Relaxed structures from a DFT study of these cases:
- W (Im-3m)
- pseudomorphic W on bare cubic TaN(100)

They can include metastable forms and reference structures, such as a clean host or a free molecule. Learned potentials proposed many of the starting structures, and made any amorphous part.

Whole layers (N3Ta3W, net moment 1 μB), relaxed in r2SCAN+rVV10 with the first 2 atoms held:
7
Lattice="3.1022 0 0 0 3.1022 0 0 0 26.5" pbc="T T F"
Ta 0 0 2
N 1.551 1.551 2
Ta 1.551 1.551 4.114
N 0 0 4.251
N 1.551 1.551 6.299
Ta 0 0 6.594
W 1.551 1.551 8.361

Whole layers (N3Ta3W), relaxed in r2SCAN+rVV10 with the first 2 atoms held:
7
Lattice="3.1022 0 0 0 3.1022 0 0 0 26.5" pbc="T T F"
Ta 0 0 2
N 1.551 1.551 2
N 0 0 4.174
Ta 1.551 1.551 4.161
N 1.551 1.551 6.325
Ta 0 0 6.914
W 0 0 9.37

Whole layers (N3Ta3W), relaxed in r2SCAN+rVV10 with the first 2 atoms held:
7
Lattice="3.1022 0 0 0 3.1022 0 0 0 26.5" pbc="T T F"
Ta 0 0 2
N 1.551 1.551 2
N 0 0 4.03
Ta 1.551 1.551 4.289
Ta 0 0 6.384
N 1.551 1.551 7.199
W 0 1.551 8.581

Whole layers (N3Ta3W), relaxed in PBEsol with the first 2 atoms held:
7
Lattice="3.1022 0 0 0 3.1022 0 0 0 26.5" pbc="T T F"
Ta 0 0 2
N 1.551 1.551 2
Ta 1.551 1.551 4.116
N 0 0 4.205
N 1.551 1.551 6.289
Ta 0 0 6.495
W 1.551 1.551 8.306

Whole layers (N3Ta3W), relaxed in rev-vdW-DF2 with the first 2 atoms held:
7
Lattice="3.1022 0 0 0 3.1022 0 0 0 26.5" pbc="T T F"
Ta 0 0 2
N 1.551 1.551 2
Ta 1.551 1.551 4.131
N 0 0 4.249
N 1.551 1.551 6.332
Ta 0 0 6.577
W 1.551 1.551 8.391

Whole layers (N3Ta3W), relaxed in RPBE with the first 2 atoms held:
7
Lattice="3.1022 0 0 0 3.1022 0 0 0 26.5" pbc="T T F"
Ta 0 0 2
N 1.551 1.551 2
Ta 1.551 1.551 4.145
N 0 0 4.305
N 1.551 1.551 6.397
Ta 0 0 6.677
W 1.551 1.551 8.499

Whole layers (N3Ta3W2, net moment 0.2 μB), relaxed in r2SCAN+rVV10 with the first 2 atoms held:
8
Lattice="3.1022 0 0 0 3.1022 0 0 0 26.5" pbc="T T F"
Ta 0 0 2
N 1.551 1.551 2
Ta 1.551 1.551 4.098
N 0 0 4.298
N 1.551 1.551 6.322
Ta 0 0 6.639
W 1.551 1.551 8.493
W 0 0 9.928

Whole layers (N3Ta3W2, net moment 0.2 μB), relaxed in r2SCAN+rVV10 with the first 2 atoms held:
8
Lattice="3.1022 0 0 0 3.1022 0 0 0 26.5" pbc="T T F"
Ta 0 0 2
N 1.551 1.551 2
Ta 1.551 1.551 4.143
N 0 0 4.194
N 1.551 1.551 6.361
Ta 0 0 6.802
W 0 0 9.431
W 1.551 1.551 10.755

Whole layers (N3Ta3W2, net moment 1.6 μB), relaxed in r2SCAN+rVV10 with the first 2 atoms held:
8
Lattice="3.1022 0 0 0 3.1022 0 0 0 26.5" pbc="T T F"
Ta 0 0 2
N 1.551 1.551 2
N 0 0 4.049
Ta 1.551 1.551 4.263
Ta 0 0 6.346
N 1.551 1.551 7.13
W 0 1.551 8.778
W 1.551 0 10.31

Whole layers (N3Ta3W2, net moment 0.4 μB), relaxed in r2SCAN+rVV10 with the first 2 atoms held:
8
Lattice="3.1022 0 0 0 3.1022 0 0 0 26.5" pbc="T T F"
Ta 0 0 2
N 1.551 1.551 2
Ta 1.954 1.955 4.123
N 0.412 0.413 4.508
N 1.947 1.948 6.408
Ta 0.392 0.393 6.722
W 1.95 1.951 8.601
W 0.401 0.402 10.027

Whole layers (N3Ta3W2), relaxed in PBEsol with the first 2 atoms held:
8
Lattice="3.1022 0 0 0 3.1022 0 0 0 26.5" pbc="T T F"
Ta 0 0 2
N 1.551 1.551 2
Ta 1.203 1.206 4.08
N 2.744 2.748 4.343
N 1.233 1.239 6.311
Ta 2.788 2.794 6.576
W 1.224 1.231 8.465
W 2.77 2.778 9.885

Whole layers (N3Ta3W2), relaxed in rev-vdW-DF2 with the first 2 atoms held:
8
Lattice="3.1022 0 0 0 3.1022 0 0 0 26.5" pbc="T T F"
Ta 0 0 2
N 1.551 1.551 2
Ta 1.17 1.173 4.216
N 2.715 2.718 4.721
N 1.176 1.179 6.576
Ta 2.729 2.732 6.885
W 1.175 1.178 8.797
W 2.722 2.725 10.234

Whole layers (N3Ta3W2), relaxed in RPBE with the first 2 atoms held:
8
Lattice="3.1022 0 0 0 3.1022 0 0 0 26.5" pbc="T T F"
Ta 0 0 2
N 1.551 1.551 2
Ta 1.211 1.209 4.267
N 2.764 2.763 4.849
N 1.217 1.215 6.721
Ta 2.769 2.767 7.032
W 1.216 1.215 8.974
W 2.765 2.764 10.439

Whole layers (N3Ta3W2, net moment 0.4 μB), relaxed in r2SCAN+rVV10 with the first 2 atoms held:
8
Lattice="3.1022 0 0 0 3.1022 0 0 0 26.5" pbc="T T F"
Ta 0 0 2
N 1.551 1.551 2
Ta 1.149 1.147 4.121
N 2.691 2.688 4.504
N 1.158 1.155 6.405
Ta 2.713 2.709 6.719
W 1.155 1.151 8.598
W 2.704 2.7 10.024

Whole layers (N3Ta3W3), relaxed in r2SCAN+rVV10 with the first 2 atoms held:
9
Lattice="3.1022 0 0 0 3.1022 0 0 0 26.5" pbc="T T F"
Ta 0 0 2
N 1.551 1.551 2
N 0 0 4.041
Ta 1.551 1.551 4.27
Ta 0 0.002 6.372
N 1.551 1.553 7.156
W 0 1.553 8.764
W 1.551 0.003 10.445
W 0 1.554 11.875

Whole layers (N3Ta3W3), relaxed in PBEsol with the first 2 atoms held:
9
Lattice="3.1022 0 0 0 3.1022 0 0 0 26.5" pbc="T T F"
Ta 0 0 2
N 1.551 1.551 2
Ta 1.551 1.551 4.103
N 0 0 4.242
N 1.551 1.551 6.298
Ta 0 0 6.556
W 1.55 1.55 8.401
W 3.101 3.101 9.988
W 1.551 1.551 11.465

Whole layers (N3Ta3W3), relaxed in rev-vdW-DF2 with the first 2 atoms held:
9
Lattice="3.1022 0 0 0 3.1022 0 0 0 26.5" pbc="T T F"
Ta 0 0 2
N 1.551 1.551 2
Ta 1.191 1.191 4.124
N 2.732 2.732 4.452
N 1.187 1.187 6.403
Ta 2.743 2.743 6.7
W 1.183 1.183 8.558
W 2.735 2.735 10.155
W 1.187 1.187 11.665

Whole layers (N3Ta3W3), relaxed in RPBE with the first 2 atoms held:
9
Lattice="3.1022 0 0 0 3.1022 0 0 0 26.5" pbc="T T F"
Ta 0 0 2
N 1.551 1.551 2
Ta 1.19 1.19 4.257
N 2.737 2.737 4.808
N 1.184 1.184 6.699
Ta 2.738 2.738 7.008
W 1.183 1.183 8.905
W 2.734 2.734 10.516
W 1.184 1.184 12.063

Whole layers (N3Ta3W3, net moment 0.8 μB), relaxed in r2SCAN+rVV10 with the first 2 atoms held:
9
Lattice="3.1022 0 0 0 3.1022 0 0 0 26.5" pbc="T T F"
Ta 0 0 2
N 1.551 1.551 2
Ta 1.55 1.55 4.1
N 3.101 3.101 4.285
N 1.55 1.55 6.315
Ta 3.101 3.101 6.631
W 1.549 1.549 8.452
W 3.101 3.101 10.05
W 1.549 1.549 11.54

Whole layers (N3Ta3W3, net moment 0.9 μB), relaxed in r2SCAN+rVV10 with the first 2 atoms held:
9
Lattice="3.1022 0 0 0 3.1022 0 0 0 26.5" pbc="T T F"
Ta 0 0 2
N 1.551 1.551 2
Ta 1.162 1.162 4.099
N 2.704 2.704 4.429
N 1.162 1.162 6.364
Ta 2.719 2.719 6.68
W 1.158 1.158 8.513
W 2.71 2.71 10.101
W 1.162 1.162 11.6
